Relaxed structures: amorphous Al55Si45 oxynitride with 11% N

A learned potential made each cell by melting and quenching, and set its density. DFT then relaxed only the atoms.

A cell of the glass (Al17N5O44Si13), relaxed in r2SCAN:
79
Lattice="9.9781 0 0 0 9.9781 0 0 0 9.9781" pbc="T T T"
Al 7.462 0.522 0.111
O 9.854 6.394 0.495
O 8.57 1.9 0.606
O 5.934 2.857 0.592
Si 8.176 6.315 0.854
Si 4.178 6.547 0.987
O 0.957 9.138 1.038
O 2.639 6.844 1.108
Al 5.193 9.512 1.202
Si 1.99 0.451 1.379
O 3.538 0.034 1.494
O 8.151 4.795 1.533
Al 1.075 7.383 1.542
O 3.189 2.916 1.6
Al 4.787 3.555 1.819
O 4.809 5.286 1.76
O 5.072 7.756 1.784
N 6.689 0.491 1.881
Al 7.257 2.341 1.885
O 7.697 7.324 2.014
O 0.912 4.131 2.552
N 1.289 1.426 2.651
Si 2.055 3.005 2.745
Al 9.219 4.301 2.858
O 8.684 2.589 3.114
O 5.934 2.958 3.063
O 0.727 7.021 3.148
Al 6.295 7.172 3.071
Al 7.341 9.938 3.483
Si 9.839 1.424 3.637
O 9.048 0.042 3.652
O 2.836 3.274 4.105
O 6.421 5.894 4.217
O 6.334 8.611 4.244
O 8.986 5.266 4.4
Al 0.472 6.335 4.659
Al 6.057 2.599 4.802
O 6.679 0.888 4.959
O 0.214 2.013 5.152
Si 7.487 5.195 5.192
O 7.239 3.65 5.446
O 1.738 5.249 5.526
Si 6.057 9.474 5.733
O 4.63 2.755 5.814
Al 3.01 3.671 5.755
O 0.189 7.508 5.912
O 1.402 9.941 6.056
O 4.579 9.922 6.157
Si 0.913 1.444 6.522
O 2.652 7.594 6.547
O 7.552 5.901 6.664
Si 1.24 8.455 6.682
Si 2.288 6.059 6.842
Al 4.039 1.445 6.865
O 6.878 8.796 6.924
N 2.315 2.34 7.035
O 3.701 5.17 6.976
O 9.906 1.366 7.875
O 1.385 5.811 8.114
Si 7.353 5.326 8.177
O 0.99 8.644 8.237
N 5.943 4.332 8.322
O 4.671 1.788 8.46
Si 4.38 4.996 8.521
O 7.292 1.899 8.574
O 8.676 4.39 8.552
Al 7.205 8.385 8.616
Si 5.922 2.705 8.908
Al 9.036 2.605 8.979
Al 2.242 2.679 9.006
O 3.411 3.971 9.247
Al 0.29 5.129 9.211
O 4.464 6.405 9.332
N 7.454 6.626 9.279
O 8.592 9.372 9.341
Al 0.359 9.812 9.281
O 0.692 3.439 9.434
O 6.064 9.368 9.611
O 1.743 1.086 9.812

A cell of the glass (Al16N6O43Si14), relaxed in r2SCAN:
79
Lattice="10.0076 0 0 0 10.0076 0 0 0 10.0076" pbc="T T T"
Si 8.678 3.529 0.038
O 4.371 1.107 0.089
Al 8.749 6.617 0.111
O 1.781 1.704 0.223
O 9.94 9.77 0.234
O 7.907 4.953 0.413
O 0.157 3.784 0.613
O 7.944 2.278 0.701
O 2.778 4.082 0.759
N 4.656 5.843 0.848
Si 5.209 9.971 0.762
Si 1.53 3.021 1.039
O 7.355 7.102 1.215
Al 6.387 5.506 1.27
O 4.508 8.725 1.416
N 9.917 7.312 1.568
Si 0.065 9.1 1.638
O 5.868 3.772 1.773
Al 6.747 2.287 1.945
Al 4.153 4.355 1.925
Al 4.349 7.164 2.048
O 5.913 0.68 2.096
O 1.476 2.704 2.611
O 2.745 6.757 2.567
Al 8.318 7.563 2.575
O 1.349 8.999 2.628
Si 1.294 7.328 2.738
O 8.731 9.359 2.676
O 5.793 6.402 3.036
O 7.444 2.114 3.533
O 3.832 4.225 3.57
Al 5.376 0.197 3.766
O 8.213 6.397 3.946
Al 8.411 0.714 3.97
Si 0.854 2.7 4.119
O 9.919 4.111 4.14
O 0.682 6.706 4.114
O 4.34 8.917 4.211
O 9.933 1.383 4.283
O 5.018 1.78 4.354
Si 6.568 6.022 4.42
O 6.993 9.657 4.591
O 6.76 4.501 4.705
Si 9.644 5.591 4.697
Al 3.762 3.024 4.768
Al 6.466 2.807 4.975
N 2.08 2.661 5.261
Al 4.357 7.876 5.547
N 6.076 7.171 5.575
Si 7.068 8.535 5.848
O 7.633 2.058 6.092
O 4.98 3.357 6.127
O 8.618 8.31 6.114
N 9.436 5.65 6.35
O 3.108 7.792 6.656
Al 1.851 2.487 7.023
O 6.382 9.203 7.196
Al 9.363 7.24 7.347
Si 7.719 2.149 7.682
Si 4.82 3.072 7.719
O 1.251 3.982 7.695
Si 9.806 4.636 7.689
O 1.17 1.095 7.783
O 3.478 2.109 7.813
O 0.718 8.33 7.843
Si 2.372 7.961 8.093
O 8.347 0.571 8.212
O 6.185 2.299 8.226
N 8.702 3.396 8.317
O 4.51 4.422 8.474
Si 7.296 9.281 8.541
Al 0.175 9.971 8.529
O 9.659 5.936 8.744
O 8.23 7.937 8.738
O 2.504 6.597 8.914
O 2.851 9.259 8.882
Al 2.905 0.976 9.127
Al 3.51 5.344 9.535
O 6.476 9.546 9.848

A cell of the glass (Al17N5O44Si13), relaxed in r2SCAN:
79
Lattice="9.9781 0 0 0 9.9781 0 0 0 9.9781" pbc="T T T"
Al 1.675 9.957 0.006
O 6.919 6.641 0.24
O 4.954 4.733 0.273
O 2.394 5.438 0.276
Al 9.355 7.585 0.251
Si 9.053 2.989 0.493
O 7.654 3.983 0.535
O 2.973 1.249 0.675
O 0.388 3.807 0.983
O 5.097 8.344 1.123
Al 6.382 5.063 1.238
O 0.131 6.425 1.243
Si 1.169 5.225 1.323
O 8.698 1.712 1.386
O 8.332 8.614 1.412
O 5.368 1.038 1.561
O 0.951 0.197 1.703
Al 6.797 7.744 1.681
Al 9.174 0.151 1.949
Si 4.895 9.544 2.255
Al 2.376 1.049 2.409
O 5.805 3.97 2.646
O 6.595 6.285 2.607
O 1.768 5.153 2.831
Al 5.25 2.365 2.853
O 3.514 9.738 2.964
O 6.192 9.006 3.145
O 3.514 2.415 3.313
O 8.699 0.262 3.75
O 1.184 1.966 3.77
Al 5.662 5.372 3.779
O 4.07 5.977 3.869
O 6.277 1.639 4.101
Si 2.544 5.632 4.18
Al 7.034 0.043 4.305
O 1.136 9.368 4.54
Si 2.469 2.674 4.6
Al 0.169 0.776 4.7
O 1.853 6.907 4.916
N 2.404 4.261 5.239
O 6.483 5.046 5.223
Si 1.658 8.34 5.632
O 2.678 1.665 5.8
Al 6.562 2.068 5.807
O 6.643 0.205 6.103
O 8.885 5.704 6.169
N 8.023 3.063 6.294
Si 7.632 4.733 6.251
O 9.687 1.063 6.408
O 5.154 2.84 6.356
O 2.848 8.951 6.52
O 0.336 8.244 6.724
Si 2.036 4.43 6.952
Al 2.633 0.589 7.136
O 0.837 3.331 7.128
Si 9.412 2.53 7.21
Al 9.923 6.578 7.229
O 6.656 7.731 7.3
O 1.479 5.846 7.419
Si 6.669 9.308 7.646
Si 4.458 2.907 7.775
O 6.981 4.93 7.847
Al 9.83 9.61 7.911
N 3.449 4.247 8.01
O 3.721 1.507 8.156
O 8.108 9.745 8.184
O 1.312 0.626 8.299
Al 7.185 6.591 8.487
O 8.941 6.79 8.671
N 8.852 2.643 8.805
Al 7.196 3.443 8.837
N 5.4 9.546 8.801
O 5.648 2.573 8.94
O 4.353 6.792 8.901
Si 3.746 5.316 9.376
Si 4.42 8.311 9.453
O 0.255 8.898 9.542
Al 4.589 1.115 9.726
O 2.961 8.81 9.745

A cell of the glass (Al16N6O43Si14), relaxed in r2SCAN:
79
Lattice="10.0076 0 0 0 10.0076 0 0 0 10.0076" pbc="T T T"
Si 1.837 3.892 0.009
O 3.366 4.391 0.103
Al 1.692 7.167 0.207
O 5.941 6.424 0.296
O 5.05 9.162 0.274
Si 4.8 3.686 0.407
O 8.287 4.779 0.4
O 0.963 5.326 0.377
O 7.707 9.449 0.441
Si 1.057 1.006 0.452
N 1.447 2.614 1.086
Al 9.352 8.623 1.204
Si 9.489 5.348 1.273
Si 6.299 9.21 1.364
O 9.142 6.892 1.696
N 0.54 0.045 1.774
O 1.921 7.646 1.836
N 5.177 4.314 1.964
Al 5.975 6.13 2.122
O 6.264 7.913 2.296
O 5.82 0.424 2.491
O 9.671 4.432 2.557
Al 1.926 9.137 2.652
O 2.939 1.197 2.835
Si 1.817 2.531 2.752
O 8.591 8.954 2.858
O 2.672 3.855 3.183
O 7.495 2.758 3.306
Si 4.181 4.509 3.326
O 7.315 5.811 3.313
Si 4.351 0.557 3.403
O 4.441 6.248 3.413
O 3.715 8.989 3.392
Al 9.682 0.23 3.486
Al 8.216 4.286 3.527
Al 8.35 7.321 3.602
O 0.578 2.023 3.74
Al 6.817 1.4 4.016
O 0.98 9.219 4.24
O 9.832 6.524 4.334
Si 3.914 7.55 4.349
N 5.037 1.412 4.649
O 4.674 4.044 4.801
N 8.405 0.788 4.934
O 2.517 7.117 4.897
Al 0.919 7.692 5.114
Al 9.473 2.361 5.209
O 8.884 4.076 5.205
O 8.001 8.081 5.226
O 4.851 8.135 5.491
Si 4.523 2.681 5.711
Al 9.942 5.445 5.761
Si 7.94 9.464 6.004
O 1.331 4.564 6.218
O 3.044 2.564 6.342
O 6.453 9.819 6.508
O 0.461 2.099 6.57
O 0.328 7.068 6.689
O 5.571 2.801 6.94
Si 1.621 3.152 6.913
Si 5.213 8.853 6.932
O 8.693 9.284 7.537
O 4.197 9.855 7.697
O 5.604 7.667 7.927
Al 9.331 7.597 8.031
O 8.154 6.36 8.179
O 7.315 1.728 8.527
Si 5.969 2.558 8.491
O 1.614 3.366 8.528
Al 8.361 0.448 8.936
O 6.008 4.126 9.187
Al 4.025 0.449 9.337
Al 7.185 5.553 9.328
O 3.129 7.16 9.332
O 9.869 1.048 9.411
Al 4.783 7.479 9.429
O 0.16 7.981 9.592
N 4.822 2.095 9.685
O 2.42 0.341 9.912

A cell of the glass (Al17N5O46Si14), relaxed in r2SCAN:
82
Lattice="10.1205 0 0 0 10.1205 0 0 0 10.1205" pbc="T T T"
O 5.318 10.017 0.179
Si 8.984 1.03 0.301
Al 2.991 2.104 0.258
Al 9.178 8.009 0.316
O 4.872 2.419 0.415
Si 0.209 3.643 0.363
O 7.442 1.541 0.513
O 6.464 4.715 0.709
O 3.318 5.468 0.773
O 8.679 6.24 0.762
Si 5.929 1.137 0.935
O 9.947 2.2 0.955
Si 4.134 6.873 1.05
O 9.377 9.783 1.173
O 3.069 7.944 1.611
O 0.387 4.617 1.768
O 2.451 2.318 1.92
O 10.075 7.592 1.976
Si 6.345 5.337 2.244
O 5.229 6.479 2.238
Si 9.472 6.03 2.326
O 5.968 0.951 2.534
Al 1.581 3.674 2.893
Al 9.927 9.283 2.864
N 7.87 5.531 3.04
Si 2.874 8.522 3.116
O 1.645 9.71 3.114
Al 2.294 1.308 3.492
O 5.883 4.189 3.487
O 4.219 9.318 3.45
O 2.822 4.545 3.807
Si 5.12 0.495 3.884
O 9.111 0.552 3.899
O 8.363 2.997 3.854
O 0.127 5.884 3.942
N 0.938 2.425 4.01
O 2.535 7.389 4.144
O 9 8.371 4.131
N 3.966 1.709 4.166
Si 7.487 4.27 4.154
Al 4.188 3.485 4.4
Si 9.539 2.036 4.513
Al 1.933 5.99 4.941
Al 8.061 9.649 5.033
N 6.238 10.097 5.107
Al 9.506 7.052 5.161
O 7.334 4.392 5.799
O 9.184 1.969 6.092
O 4.858 3.63 6.095
O 8.055 7.078 6.125
O 0.788 6.915 6.195
O 2.783 5.25 6.277
O 5.261 6.077 6.738
O 8.753 9.499 6.689
Si 5.669 0.084 6.757
Al 6.957 5.94 6.828
Al 6.478 3.095 6.881
O 4.062 0.151 6.988
O 1.374 0.569 6.968
Si 4.168 4.93 6.962
Al 9.789 0.758 7.233
O 6.321 1.47 7.313
O 6.259 8.929 7.661
Si 2.637 0.026 7.829
Al 1.191 7.385 7.906
Al 8.166 8.182 7.886
O 2.414 8.58 8.119
O 6.726 3.966 8.401
O 7.556 6.407 8.396
N 3.99 4.399 8.59
O 9.822 7.915 8.73
O 9.358 0.915 8.897
O 1.635 5.988 8.854
O 2.743 0.924 9.203
O 9.289 4.154 9.434
Al 5.933 8.667 9.422
Si 2.674 4.995 9.456
Al 5.43 3.854 9.588
Al 7.901 5.197 9.594
O 7.663 8.596 9.698
O 1.802 3.582 9.913
O 4.951 7.312 9.884

A cell of the glass (Al17N5O44Si13), relaxed in r2SCAN:
79
Lattice="9.9781 0 0 0 9.9781 0 0 0 9.9781" pbc="T T T"
Al 3.278 1.46 0.326
Al 0.265 1.031 0.413
O 4.991 7.483 0.616
O 2.159 7.882 0.745
O 4.225 2.719 0.902
N 5.726 4.938 0.901
O 1.861 1.058 1.327
O 9.814 7.723 1.281
Si 7.396 1.254 1.552
Si 5.832 6.535 1.567
Si 5.327 3.515 1.724
O 7.405 6.803 1.653
O 9.061 1.526 1.752
O 6.592 2.528 2.118
O 7.153 9.914 2.43
Al 1.395 7.59 2.458
Al 8.698 7.273 2.576
Si 1.979 0.632 3.011
O 5.339 6.727 3.081
O 1.198 9.216 3.087
O 4.671 3.856 3.177
O 0.142 6.576 3.348
Al 9.392 1.92 3.481
O 3.489 0.344 3.6
N 1.216 1.993 3.625
O 2.491 6.675 3.625
Al 4.12 6.764 4.195
O 7.979 7.949 4.205
Al 7.291 9.707 4.166
O 8.694 0.71 4.626
O 8.706 3.15 4.559
Si 4.48 3.767 4.739
Al 1.2 6.141 4.808
O 0.946 4.388 4.988
Si 4.214 9.863 5.023
N 5.848 0.282 5.113
Si 1.556 2.816 5.071
O 3.156 3.056 5.212
O 4.481 5.342 5.293
O 4.024 8.186 5.276
Al 9.097 4.541 5.603
O 7.372 5.559 5.555
Si 8.173 7.014 5.553
O 5.721 3.252 5.674
O 9.623 6.322 5.757
Al 9.014 1.93 6
O 3.412 0.581 6.25
N 0.831 2.034 6.347
Al 6.1 1.595 6.375
O 2.157 6.505 6.432
Al 5.881 5.069 6.5
O 7.838 7.892 6.828
Al 3.719 7.393 6.964
O 8.906 3.729 7.102
O 5.478 6.839 7.076
O 7.703 1.596 7.165
O 5.188 1.192 7.835
Si 3.636 0.477 7.924
O 3.292 8.808 7.919
Al 1.254 2.721 7.956
Si 1.86 5.979 8.037
Si 6.744 7.461 7.966
O 5.802 4.325 8.058
O 1.635 4.418 8.139
Al 8.368 2.752 8.467
O 2.61 1.675 8.59
O 3.292 6.532 8.598
O 0.689 6.909 8.741
O 6.41 8.791 8.671
O 7.249 6.261 8.904
O 9.964 2.221 9.14
Al 5.869 0.286 9.251
Si 6.595 4.818 9.389
O 0.333 9.523 9.506
O 7.745 3.753 9.688
Al 3.683 8.148 9.724
N 4.153 0.021 9.771
O 7.236 1.091 9.947
Si 0.678 8.024 9.919
